Relaxed surfaces of GaSi64 (P-43m)

Miller indices refer to the conventional cell with roughly a = 11.0 Å. A slab's termination, or an adsorbate's site, needn't be the most stable one. Unless it was free, the lattice is the bulk crystal's, which may come from another functional.

A (311) slab (4 Ga and 256 Si atoms), relaxed in r2SCAN with the first 98 atoms held:
260
Lattice="15.4435 0 0 7.7218 25.6102 0 0 0 27.1103" pbc="T T F"
Ga 7.722 16.297 11.56
Si 3.868 5.803 11.965
Si 7.722 5.821 11.972
Si 11.576 5.803 11.965
Si 15.444 5.8 11.968
Si 5.791 12.202 11.969
Si 9.653 12.202 11.969
Si 13.512 12.234 11.954
Si 17.375 12.234 11.954
Si 11.6 18.631 11.982
Si 15.444 18.606 11.977
Si 19.287 18.631 11.982
Si 7.722 18.745 11.993
Si 9.652 25.028 11.972
Si 13.496 25.034 11.983
Si 17.391 25.034 11.983
Si 21.235 25.028 11.972
Si 3.947 8.123 12.328
Si 11.496 8.123 12.328
Si 15.444 8.128 12.339
Si 1.928 1.744 12.385
Si 5.788 1.749 12.382
Si 9.655 1.749 12.382
Si 13.516 1.744 12.385
Si 7.722 8.147 12.38
Si 5.756 14.52 12.398
Si 9.687 14.52 12.398
Si 13.516 14.554 12.382
Si 17.371 14.554 12.382
Si 11.583 20.956 12.388
Si 19.304 20.956 12.388
Si 7.722 21.058 12.402
Si 15.444 20.902 12.476
Si 3.854 2.334 13.6
Si 7.722 2.338 13.6
Si 11.59 2.334 13.6
Si 15.444 2.328 13.618
Si 5.811 8.732 13.622
Si 9.632 8.732 13.622
Si 13.414 8.701 13.555
Si 17.473 8.701 13.555
Si 11.6 15.138 13.629
Si 15.444 15.15 13.606
Si 19.287 15.138 13.629
Si 9.665 21.548 13.628
Si 13.5 21.535 13.634
Si 17.387 21.535 13.634
Si 21.222 21.548 13.628
Si 7.722 15.074 13.723
Si 3.861 4.654 14.026
Si 7.722 4.659 14.026
Si 11.583 4.654 14.026
Si 15.444 4.652 14.029
Si 5.795 11.056 14.031
Si 9.649 11.056 14.031
Si 13.478 11.091 14.015
Si 17.409 11.091 14.015
Si 11.586 17.463 14.032
Si 15.444 17.463 14.033
Si 19.301 17.463 14.032
Si 9.65 23.866 14.029
Si 13.51 23.861 14.031
Si 17.377 23.861 14.031
Si 21.237 23.866 14.029
Si 7.722 17.483 14.075
Ga 15.444 9.313 14.853
Si 5.791 5.249 15.246
Si 9.653 5.249 15.246
Si 1.931 5.218 15.261
Si 13.512 5.218 15.261
Si 3.878 11.647 15.275
Si 7.722 11.621 15.269
Si 11.565 11.647 15.275
Si 15.444 11.76 15.286
Si 5.775 18.049 15.276
Si 9.669 18.049 15.276
Si 13.513 18.044 15.265
Si 17.374 18.044 15.265
Si 7.722 24.446 15.264
Si 11.576 24.429 15.257
Si 15.444 24.426 15.26
Si 19.312 24.429 15.257
Si 3.774 1.138 15.621
Si 7.722 1.143 15.631
Si 11.669 1.138 15.621
Si 15.444 1.163 15.673
Si 13.478 7.535 15.691
Si 17.409 7.535 15.691
Si 5.795 7.57 15.675
Si 9.649 7.57 15.675
Si 11.583 13.971 15.68
Si 19.304 13.971 15.68
Si 15.444 14.074 15.695
Si 9.655 20.375 15.675
Si 13.516 20.37 15.677
Si 17.372 20.37 15.677
Si 21.232 20.375 15.675
Si 7.722 13.917 15.768
Si 16.117 3.469 7.032
Si 18.096 9.801 7.031
Si 18.576 16.277 6.97
Si 8.433 3.45 7.095
Si 12.783 9.83 7.098
Si 8.476 16.258 7.12
Si 14.124 22.612 7.055
Si 8.947 22.668 7.058
Si 17.329 25.326 7.111
Si 3.816 5.916 7.237
Si 11.569 5.888 7.222
Si 9.652 12.37 7.216
Si 11.57 18.845 7.24
Si 5.779 12.318 7.289
Si 15.425 18.716 7.369
Si 21.209 25.127 7.378
Ga 16.493 23.132 7.464
Si 2.945 3.849 7.635
Si 4.924 10.24 7.623
Si 10.519 10.302 7.629
Si 16.315 16.657 7.61
Si 10.746 16.76 7.608
Si 22.108 23.068 7.629
Si 10.711 3.818 7.662
Si 7.821 5.476 7.917
Si 15.539 5.484 7.906
Si 13.414 11.846 7.892
Si 17.506 11.809 7.9
Si 7.826 18.274 7.898
Si 19.148 18.261 7.934
Si 13.622 24.637 7.901
Si 9.519 24.681 7.921
Si 7.837 0.062 8.648
Si 5.721 6.28 8.622
Si 13.451 6.28 8.633
Si 9.774 6.468 8.643
Si 7.733 12.66 8.609
Si 3.95 12.898 8.647
Si 11.485 12.885 8.608
Si 5.778 19.134 8.633
Si 13.474 19.139 8.648
Si 9.727 19.342 8.633
Si 19.186 25.493 8.59
Si 15.342 0.134 8.667
Si 2.025 6.486 8.675
Si 15.466 12.703 8.651
Si 17.267 19.362 8.667
Si 11.573 25.516 8.674
Si 5.811 8.626 9.045
Si 13.487 8.635 9.034
Si 7.769 15.014 9.012
Si 11.691 15.172 9.013
Si 19.171 15.2 8.995
Si 11.587 2.205 9.091
Si 3.846 2.255 9.081
Si 7.754 2.356 9.094
Si 15.476 2.429 9.08
Si 9.656 8.75 9.113
Si 17.431 8.789 9.085
Si 15.46 15.054 9.063
Si 13.549 21.493 9.064
Si 21.217 21.48 9.072
Si 9.614 21.635 9.096
Si 17.342 21.628 9.139
Si 15.429 9.301 10.248
Si 5.711 15.683 10.199
Si 5.793 2.903 10.288
Si 13.509 2.916 10.298
Si 3.899 9.33 10.329
Si 7.703 9.314 10.309
Si 11.619 9.328 10.325
Si 9.75 15.677 10.283
Si 13.56 15.73 10.31
Si 11.604 22.116 10.288
Si 19.302 22.126 10.324
Si 7.7 22.15 10.341
Si 1.927 2.912 10.365
Si 9.657 2.908 10.351
Si 17.352 15.725 10.359
Si 15.413 22.086 10.431
Si 5.786 5.214 10.737
Si 13.499 5.225 10.744
Si 1.935 5.255 10.731
Si 9.645 5.252 10.719
Si 7.717 11.635 10.721
Si 3.861 11.669 10.715
Si 11.601 11.676 10.701
Si 5.764 18.049 10.749
Si 9.673 18.092 10.703
Si 13.522 18.052 10.723
Si 17.378 18.073 10.71
Si 7.723 24.49 10.72
Si 15.43 24.45 10.74
Si 19.309 24.456 10.716
Si 15.436 11.605 10.76
Si 11.582 24.423 10.778
Si 9.704 1.636 16.779
Si 5.726 1.761 16.827
Si 7.722 8.034 16.941
Si 3.879 8.235 16.943
Si 17.373 14.527 16.923
Si 9.659 14.627 16.931
Si 5.774 14.705 16.935
Si 13.487 14.702 16.936
Si 11.599 20.927 16.852
Si 15.461 21.011 16.928
Si 19.31 20.958 16.909
Si 7.693 21.072 16.865
Si 1.934 1.569 16.983
Si 13.49 1.712 16.999
Si 15.47 7.999 17.031
Si 11.532 8.194 16.96
Si 9.643 3.929 17.219
Si 2.079 3.898 17.347
Si 5.794 4.104 17.306
Si 13.56 4.089 17.344
Si 17.486 16.821 17.333
Si 11.554 23.233 17.277
Si 7.64 10.35 17.358
Si 15.342 10.374 17.376
Si 3.924 10.581 17.381
Si 11.65 10.553 17.368
Si 9.722 16.954 17.392
Si 13.406 17.046 17.413
Si 5.811 17.057 17.415
Si 19.123 23.247 17.353
Si 7.692 23.392 17.37
Si 15.57 23.352 17.371
Si 15.613 4.947 18.106
Si 11.521 4.96 18.097
Si 9.575 11.349 18.108
Si 17.28 11.393 18.076
Si 15.53 17.776 18.094
Si 13.513 24.142 18.147
Si 21.047 24.278 18.097
Si 6.653 13.061 18.316
Si 14.387 13.066 18.331
Si 8.628 6.43 18.422
Si 3.05 6.581 18.357
Si 18.446 19.372 18.364
Si 3.026 0.033 18.506
Si 7.766 4.275 18.648
Si 7.812 17.562 18.612
Si 3.908 4.499 18.694
Si 10.94 19.744 18.735
Si 8.408 19.812 18.684
Si 9.675 23.502 18.72
Si 10.168 0.474 18.773
Si 5.833 10.968 18.758
Si 13.537 10.988 18.753
Si 8.937 13.393 18.82
Si 19.299 17.301 18.786
Si 17.38 23.758 18.849
Si 5.387 0.649 18.927
Si 10.879 6.968 18.917
Si 16.667 13.411 18.899
Si 11.531 17.439 18.865
Si 16.167 19.803 18.852
Si 12.666 0.659 18.983
Si 16.229 6.934 19.027
Ga 8.01 1.688 19.514
Si 9.705 21.304 19.989

A (111) slab (2 Ga and 128 Si atoms), relaxed in r2SCAN with the first 65 atoms held:
130
Lattice="15.4435 0 0 7.7218 13.3745 0 0 0 24.9779" pbc="T T F"
Si 1.965 1.135 10.098
Si 5.795 1.113 10.13
Si 9.649 1.113 10.13
Si 13.478 1.135 10.098
Si 3.861 4.462 10.13
Si 11.583 4.462 10.13
Si 15.444 4.558 10.092
Si 5.788 7.8 10.13
Si 9.655 7.8 10.13
Si 13.516 7.803 10.125
Si 17.372 7.803 10.125
Si 7.722 11.105 10.098
Si 11.669 11.095 10.092
Si 15.444 11.143 10.125
Si 19.218 11.095 10.092
Si 7.722 4.458 10.233
Si 3.878 2.239 10.921
Si 7.722 2.214 10.929
Si 11.565 2.239 10.921
Si 15.444 2.343 10.875
Si 5.779 5.58 10.929
Si 9.665 5.58 10.929
Si 13.5 5.588 10.917
Si 17.387 5.588 10.917
Si 7.722 8.896 10.921
Si 11.59 8.897 10.917
Si 15.444 8.916 10.915
Si 19.297 8.897 10.917
Si 9.751 12.203 10.875
Si 21.136 12.203 10.875
Si 13.533 12.263 10.917
Si 17.354 12.263 10.917
Ga 0 0 11.703
Si 3.865 2.231 13.281
Si 7.722 2.232 13.281
Si 11.579 2.231 13.281
Si 15.444 2.27 13.308
Si 5.794 5.571 13.281
Si 9.65 5.571 13.281
Si 13.51 5.575 13.277
Si 17.377 5.575 13.277
Si 7.722 8.912 13.281
Si 11.583 8.913 13.277
Si 15.444 8.916 13.275
Si 19.304 8.913 13.277
Si 9.687 12.24 13.308
Si 21.2 12.24 13.308
Si 13.516 12.262 13.277
Si 17.371 12.262 13.277
Si 7.722 0.008 14.049
Si 3.868 6.683 14.049
Si 11.576 6.683 14.049
Si 15.444 6.687 14.046
Si 13.512 10.031 14.046
Si 17.375 10.031 14.046
Si 3.878 0.009 14.075
Si 11.565 0.009 14.075
Si 5.792 3.344 14.068
Si 9.652 3.344 14.068
Si 1.947 3.354 14.075
Si 13.496 3.354 14.075
Si 7.722 6.687 14.068
Si 5.791 10.011 14.075
Si 9.653 10.011 14.075
Si 0 0 14.188
Si 0 0 6.601
Si 7.722 0.015 6.593
Si 3.874 6.68 6.593
Si 11.57 6.68 6.593
Si 3.85 0.05 7.253
Si 11.593 0.05 7.253
Si 1.969 3.309 7.253
Si 13.475 3.309 7.253
Si 5.84 10.015 7.253
Si 9.603 10.015 7.253
Si 5.749 3.319 7.483
Si 9.695 3.319 7.483
Si 7.722 6.736 7.483
Si 15.444 6.711 7.498
Si 13.534 10.019 7.498
Si 17.353 10.019 7.498
Si 1.807 1.043 7.723
Si 5.898 1.025 7.746
Si 9.546 1.025 7.746
Si 13.636 1.043 7.723
Si 15.444 4.426 7.691
Si 3.836 4.595 7.746
Si 11.607 4.595 7.746
Si 5.66 7.755 7.746
Si 9.783 7.755 7.746
Si 11.555 11.161 7.691
Si 19.332 11.161 7.691
Si 7.722 11.288 7.723
Si 7.722 4.458 7.826
Si 13.372 7.72 7.754
Si 17.515 7.72 7.754
Si 15.444 11.309 7.754
Si 15.444 6.725 16.363
Si 13.546 10.012 16.363
Si 17.341 10.012 16.363
Si 3.733 0.084 16.478
Si 11.711 0.084 16.478
Si 1.939 3.191 16.478
Si 13.504 3.191 16.478
Si 5.922 3.419 16.458
Si 9.521 3.419 16.458
Si 7.722 6.536 16.458
Si 11.625 6.712 16.461
Si 19.262 6.712 16.461
Si 5.928 10.1 16.478
Si 9.516 10.1 16.478
Si 15.444 13.325 16.461
Si 0 0 16.613
Si 15.444 4.426 16.685
Si 11.555 11.161 16.685
Si 19.332 11.161 16.685
Si 5.766 1.135 16.829
Si 9.678 1.135 16.829
Si 3.866 4.426 16.829
Si 11.578 4.426 16.829
Si 5.822 7.814 16.829
Si 9.621 7.814 16.829
Si 13.572 7.836 17.244
Si 17.315 7.836 17.244
Si 15.444 11.077 17.244
Si 1.885 1.088 17.537
Si 13.559 1.088 17.537
Si 7.722 11.198 17.537
Si 7.722 4.458 17.61
Ga 15.444 8.916 18.651

A (110) slab (2 Ga and 128 Si atoms), relaxed in r2SCAN with the first 65 atoms held:
130
Lattice="10.9202 0 0 0 15.4435 0 0 0 27.473" pbc="T T F"
Si 1.435 0 10.752
Si 6.812 0 10.834
Si 5.46 1.934 10.847
Si 0 1.965 10.816
Si 6.811 3.868 10.838
Si 6.811 11.576 10.838
Si 0 13.478 10.816
Si 5.46 13.51 10.847
Si 1.377 3.878 10.85
Si 0 5.795 10.854
Si 5.46 5.794 10.853
Si 1.361 7.722 10.871
Si 6.825 7.722 10.851
Si 0 9.649 10.854
Si 5.46 9.65 10.853
Si 1.377 11.565 10.85
Ga 0 0 12.781
Si 2.78 0 12.781
Si 8.141 0 12.781
Si 4.108 1.947 12.781
Si 9.485 2.029 12.781
Si 2.733 3.865 12.781
Si 8.129 3.947 12.781
Si 4.095 5.792 12.781
Si 9.559 5.811 12.781
Si 2.733 7.722 12.781
Si 8.187 7.722 12.781
Si 9.559 9.632 12.781
Si 4.095 9.652 12.781
Si 8.129 11.496 12.781
Si 2.733 11.579 12.781
Si 9.485 13.414 12.781
Si 4.108 13.496 12.781
Si 6.812 0 14.728
Si 5.46 1.934 14.715
Si 0 1.965 14.747
Si 1.377 3.878 14.712
Si 6.811 3.868 14.724
Si 0 5.795 14.708
Si 5.46 5.794 14.709
Si 1.361 7.722 14.692
Si 6.825 7.722 14.711
Si 0 9.649 14.708
Si 5.46 9.65 14.709
Si 1.377 11.565 14.712
Si 6.811 11.576 14.724
Si 0 13.478 14.747
Si 5.46 13.51 14.715
Si 1.435 0 14.81
Si 8.188 0 16.646
Si 4.109 1.943 16.649
Si 2.735 3.861 16.642
Si 8.186 3.861 16.642
Si 4.109 5.779 16.635
Si 9.543 5.791 16.625
Si 2.791 7.722 16.556
Si 8.188 7.722 16.638
Si 4.109 9.665 16.635
Si 9.543 9.653 16.625
Si 2.735 11.583 16.642
Si 8.186 11.583 16.642
Si 4.109 13.5 16.649
Si 2.791 0 16.729
Si 9.543 1.931 16.659
Si 9.543 13.512 16.659
Si 5.339 1.94 6.797
Si 10.8 1.936 6.844
Si 5.32 5.796 6.832
Si 10.78 5.795 6.829
Si 5.32 9.647 6.832
Si 10.78 9.648 6.829
Si 5.339 13.503 6.797
Si 10.8 13.507 6.844
Si 0.981 0 7.521
Si 6.421 0 7.521
Si 0.972 3.876 7.541
Si 6.434 3.865 7.525
Si 0.969 7.722 7.537
Si 6.43 7.722 7.539
Si 0.972 11.568 7.541
Si 6.434 11.579 7.525
Si 2.868 0 8.841
Si 8.243 0 8.936
Si 9.574 1.933 8.866
Si 4.17 1.956 8.865
Si 2.803 3.869 8.942
Si 8.25 3.871 8.949
Si 4.138 5.803 8.893
Si 9.601 5.794 8.891
Si 8.255 7.722 8.948
Si 4.138 9.64 8.893
Si 9.601 9.65 8.891
Si 2.803 11.574 8.942
Si 8.25 11.572 8.949
Si 4.17 13.488 8.865
Si 9.574 13.51 8.866
Si 2.783 7.722 8.956
Si 1.4 7.722 18.429
Si 10.916 5.832 18.509
Si 6.682 7.722 18.491
Si 10.916 9.611 18.509
Si 1.329 0 18.609
Si 6.833 0 18.575
Si 0.018 1.934 18.591
Si 5.502 1.96 18.583
Si 1.321 3.881 18.575
Si 6.889 3.887 18.627
Si 5.41 5.748 18.615
Si 5.41 9.696 18.615
Si 1.321 11.563 18.575
Si 6.889 11.557 18.627
Si 0.018 13.51 18.591
Si 5.502 13.484 18.583
Si 3.206 0 19.937
Si 9.093 1.898 19.996
Si 3.163 3.856 19.984
Si 8.446 7.722 19.956
Si 3.163 11.588 19.984
Si 9.093 13.545 19.996
Si 2.697 7.722 20.386
Si 9.672 5.885 20.535
Si 9.672 9.558 20.535
Si 4.305 1.927 20.629
Si 8.207 3.923 20.629
Si 4.131 5.833 20.622
Si 4.131 9.61 20.622
Si 8.207 11.52 20.629
Si 4.305 13.516 20.629
Si 7.911 0 20.697
Ga 0.387 7.722 21.263

A (111) slab (2 Ga and 128 Si atoms), relaxed in r2SCAN with the first 49 atoms held:
130
Lattice="15.4435 0 0 7.7218 13.3745 0 0 0 25.7754" pbc="T T F"
Si 3.861 0.004 11.701
Si 11.583 0.004 11.701
Si 7.722 0.1 11.663
Si 1.934 3.342 11.701
Si 5.794 3.345 11.697
Si 9.65 3.345 11.697
Si 13.51 3.342 11.701
Si 3.947 6.637 11.663
Si 11.496 6.637 11.663
Si 15.444 6.647 11.67
Si 7.722 6.684 11.697
Si 5.795 10.029 11.701
Si 9.649 10.029 11.701
Si 13.478 10.051 11.67
Si 17.409 10.051 11.67
Si 0 0 11.805
Si 13.414 7.745 12.446
Si 17.473 7.745 12.446
Si 15.444 11.259 12.446
Si 1.943 1.122 12.501
Si 5.779 1.13 12.489
Si 9.665 1.13 12.489
Si 13.5 1.122 12.501
Si 3.868 4.439 12.489
Si 11.576 4.439 12.489
Si 15.444 4.438 12.493
Si 7.722 4.458 12.486
Si 5.811 7.805 12.489
Si 9.632 7.805 12.489
Si 7.722 11.131 12.501
Si 11.565 11.155 12.493
Si 19.322 11.155 12.493
Ga 15.444 8.916 13.275
Si 5.788 1.116 14.848
Si 9.655 1.116 14.848
Si 3.861 4.454 14.848
Si 7.722 4.458 14.846
Si 11.583 4.454 14.848
Si 5.795 7.804 14.848
Si 9.649 7.804 14.848
Si 1.928 1.113 14.853
Si 13.516 1.113 14.853
Si 15.444 4.454 14.853
Si 13.478 7.782 14.88
Si 17.409 7.782 14.88
Si 7.722 11.148 14.853
Si 11.579 11.148 14.853
Si 19.308 11.148 14.853
Si 15.444 11.186 14.88
Ga 0 0 7.068
Si 15.444 8.916 8.141
Si 3.844 2.22 8.197
Si 11.599 2.22 8.197
Si 7.722 8.935 8.197
Si 15.444 2.117 8.571
Si 9.555 12.316 8.571
Si 21.332 12.316 8.571
Si 13.568 5.51 8.942
Si 17.319 5.51 8.942
Si 11.556 8.996 8.942
Si 19.331 8.996 8.942
Si 13.431 12.243 8.942
Si 17.456 12.243 8.942
Si 7.722 2.264 9.041
Si 5.822 5.555 9.041
Si 9.622 5.555 9.041
Si 3.768 0.118 9.3
Si 11.675 0.118 9.3
Si 1.987 3.204 9.3
Si 13.457 3.204 9.3
Si 5.648 3.261 9.323
Si 9.795 3.261 9.323
Si 11.603 6.699 9.262
Si 19.284 6.699 9.262
Si 15.444 6.825 9.27
Si 7.722 6.852 9.323
Si 13.632 9.962 9.27
Si 17.255 9.962 9.27
Si 5.94 10.052 9.3
Si 9.503 10.052 9.3
Si 15.444 13.351 9.262
Si 0 0 9.585
Si 3.854 2.225 15.627
Si 11.59 2.225 15.627
Si 15.444 2.229 15.637
Si 13.511 5.545 15.642
Si 17.376 5.545 15.642
Si 7.722 8.924 15.627
Si 11.558 8.928 15.642
Si 19.329 8.928 15.642
Si 9.652 12.26 15.637
Si 13.49 12.275 15.642
Si 17.397 12.275 15.642
Si 21.235 12.26 15.637
Si 7.722 2.215 15.654
Si 5.779 5.58 15.654
Si 9.665 5.58 15.654
Si 15.444 8.916 15.798
Si 15.444 2.088 18.038
Si 3.997 2.308 18.011
Si 11.447 2.308 18.011
Si 13.626 5.646 18.034
Si 17.261 5.646 18.034
Si 7.722 8.759 18.011
Si 11.703 8.977 18.034
Si 19.184 8.977 18.034
Si 13.52 12.125 18.034
Si 17.367 12.125 18.034
Si 9.53 12.331 18.038
Si 21.357 12.331 18.038
Si 7.722 2.368 18.053
Si 5.912 5.503 18.053
Si 9.531 5.503 18.053
Si 7.722 0.057 18.203
Si 3.91 6.659 18.203
Si 11.533 6.659 18.203
Si 15.444 8.916 18.199
Si 3.863 0.006 18.292
Si 11.581 0.006 18.292
Si 1.936 3.343 18.292
Si 13.507 3.343 18.292
Si 5.795 10.026 18.292
Si 9.648 10.026 18.292
Si 5.822 3.361 19.065
Si 9.622 3.361 19.065
Si 7.722 6.652 19.065
Si 15.444 6.726 19.093
Si 13.547 10.011 19.093
Si 17.34 10.011 19.093
Si 0 0 19.172

A (211) slab (3 Ga and 192 Si atoms), relaxed in r2SCAN with the first 81 atoms held:
195
Lattice="15.4435 0 0 0 18.9144 0 0 0 27.3145" pbc="T T F"
Si 2.029 11.781 11.428
Si 13.414 11.781 11.428
Si 1.93 2.364 11.485
Si 5.775 2.372 11.495
Si 9.669 2.372 11.495
Si 13.513 2.364 11.485
Si 1.928 4.727 11.487
Si 5.788 4.731 11.483
Si 9.655 4.731 11.483
Si 13.516 4.727 11.487
Si 5.811 11.824 11.488
Si 9.632 11.824 11.488
Si 1.965 14.214 11.465
Si 5.795 14.183 11.487
Si 9.649 14.183 11.487
Si 13.478 14.214 11.465
Si 0 5.516 12.6
Si 3.854 5.519 12.581
Si 7.722 5.523 12.58
Si 11.59 5.519 12.581
Si 0 7.876 12.6
Si 3.861 7.878 12.596
Si 7.722 7.883 12.595
Si 11.583 7.878 12.596
Ga 0 12.61 12.6
Si 3.878 14.981 12.609
Si 7.722 14.955 12.608
Si 11.565 14.981 12.609
Si 0 15.095 12.6
Si 3.861 17.341 12.603
Si 11.583 17.341 12.603
Si 0 17.444 12.6
Si 7.722 17.303 12.7
Si 1.928 1.578 13.713
Si 5.788 1.574 13.716
Si 9.655 1.574 13.716
Si 13.516 1.578 13.713
Si 1.931 8.648 13.715
Si 13.512 8.648 13.715
Si 5.791 8.676 13.695
Si 9.653 8.676 13.695
Si 1.965 11.005 13.734
Si 5.795 11.036 13.712
Si 9.649 11.036 13.712
Si 13.478 11.005 13.734
Si 1.943 18.14 13.722
Si 5.779 18.129 13.73
Si 9.665 18.129 13.73
Si 13.5 18.14 13.722
Si 3.854 2.346 14.825
Si 7.722 2.343 14.828
Si 11.59 2.346 14.825
Si 0 2.364 14.828
Si 0 4.727 14.826
Si 3.774 4.693 14.779
Si 7.722 4.7 14.788
Si 11.669 4.693 14.779
Si 3.878 11.828 14.839
Si 7.722 11.835 14.814
Si 11.565 11.828 14.839
Si 3.865 14.187 14.831
Si 7.722 14.188 14.832
Si 11.579 14.187 14.831
Si 0 11.781 14.943
Si 0 14.214 14.869
Si 1.911 5.519 15.947
Si 5.693 5.476 15.886
Si 9.751 5.476 15.886
Si 13.533 5.519 15.947
Si 1.927 7.878 15.945
Si 5.756 7.91 15.923
Si 9.687 7.91 15.923
Si 13.516 7.878 15.945
Si 5.792 14.974 15.944
Si 9.652 14.974 15.944
Si 1.934 17.341 15.941
Si 5.794 17.336 15.945
Si 9.65 17.336 15.945
Si 13.51 17.341 15.941
Si 1.947 14.981 15.954
Si 13.496 14.981 15.954
Si 13.599 1.682 6.89
Si 1.929 11.11 6.891
Si 13.516 11.118 6.899
Si 6.23 18.018 6.99
Si 9.612 1.534 7.134
Si 5.116 8.665 7.087
Si 10.331 8.671 7.096
Si 1.255 18.142 7.115
Ga 8.588 18.332 7.407
Si 5.968 1.273 7.618
Si 1.782 1.367 7.63
Si 2.839 9.151 7.583
Si 12.61 9.151 7.578
Si 5.722 10.792 7.616
Si 9.717 10.797 7.616
Si 14.433 18.617 7.603
Si 7.739 4.914 7.835
Si 0.011 4.985 7.822
Si 0.02 14.182 7.824
Si 7.715 14.248 7.806
Si 3.787 11.959 8.031
Si 11.656 11.956 8.044
Si 11.629 2.261 8.075
Si 15.376 2.668 8.086
Si 0.005 11.817 8.104
Si 3.89 2.261 8.171
Si 7.805 2.598 8.161
Si 7.719 11.889 8.195
Si 11.579 4.526 8.614
Si 3.897 4.555 8.612
Si 3.87 14.182 8.644
Si 11.578 14.175 8.671
Si 1.848 5.484 9.224
Si 5.922 5.501 9.216
Si 9.553 5.493 9.227
Si 13.609 5.488 9.219
Si 5.754 7.858 9.236
Si 9.702 7.851 9.244
Si 1.773 14.972 9.202
Si 5.951 14.987 9.239
Si 9.479 14.959 9.244
Si 13.696 14.952 9.188
Si 1.962 7.835 9.278
Si 13.491 7.836 9.269
Si 1.876 17.333 9.261
Si 9.593 17.305 9.342
Si 13.528 17.301 9.283
Si 5.838 17.36 9.256
Si 0.019 1.654 10.305
Si 0 8.649 10.341
Si 7.725 8.644 10.318
Si 0.007 11.011 10.305
Si 3.977 11.039 10.275
Si 11.471 11.032 10.281
Si 3.856 18.074 10.339
Si 11.572 18.105 10.347
Si 3.857 1.523 10.444
Si 7.713 1.587 10.385
Si 11.579 1.564 10.373
Si 3.887 8.67 10.401
Si 11.571 8.664 10.4
Si 7.723 11.009 10.399
Si 0.006 18.197 10.39
Si 7.7 18.13 10.497
Si -0.001 1.562 17.035
Si 3.913 1.591 17.033
Si 7.733 8.682 17.038
Si 11.611 8.773 17.034
Si 3.885 18.177 16.964
Si 7.729 18.153 17.043
Si 11.606 18.183 17.043
Si 15.42 18.15 16.962
Si 7.727 1.593 17.07
Si 11.45 1.612 17.094
Si 3.842 8.731 17.058
Si 15.427 8.733 17.067
Si 3.771 11.107 17.112
Si 7.829 11.083 17.083
Si 11.5 11.125 17.113
Si 0.143 11.094 17.262
Ga 7.884 6.028 17.442
Si 5.807 12.093 17.708
Si 13.473 2.548 17.767
Si 13.537 12.08 17.776
Si 5.803 2.314 18.209
Si 13.553 4.831 18.222
Si 9.731 13.946 18.17
Si 1.996 14.139 18.206
Si 1.953 2.024 18.254
Si 1.858 4.432 18.257
Si 5.836 4.648 18.264
Si 5.718 14.371 18.266
Si 13.5 14.377 18.259
Si 9.577 4.328 18.377
Si 9.581 2.04 18.452
Si 9.648 11.635 18.493
Si 2.001 11.787 18.521
Si 3.768 5.652 18.724
Si 0.895 7.374 18.714
Si 7.875 15.206 18.707
Si 10.675 16.889 18.718
Si 10.623 7.586 18.776
Si 11.445 5.524 19.017
Si 0.686 17.413 19.048
Si 3.169 17.378 19.019
Si 3.172 7.794 19.132
Si 0.111 15.173 19.126
Si 8.299 7.767 19.235
Si 8.404 17.355 19.178
Si 11.497 14.899 19.424
Si 3.762 15.133 19.421
Si 0.062 5.396 19.459
Si 7.75 5.298 19.771
Si 1.961 0.235 20.02
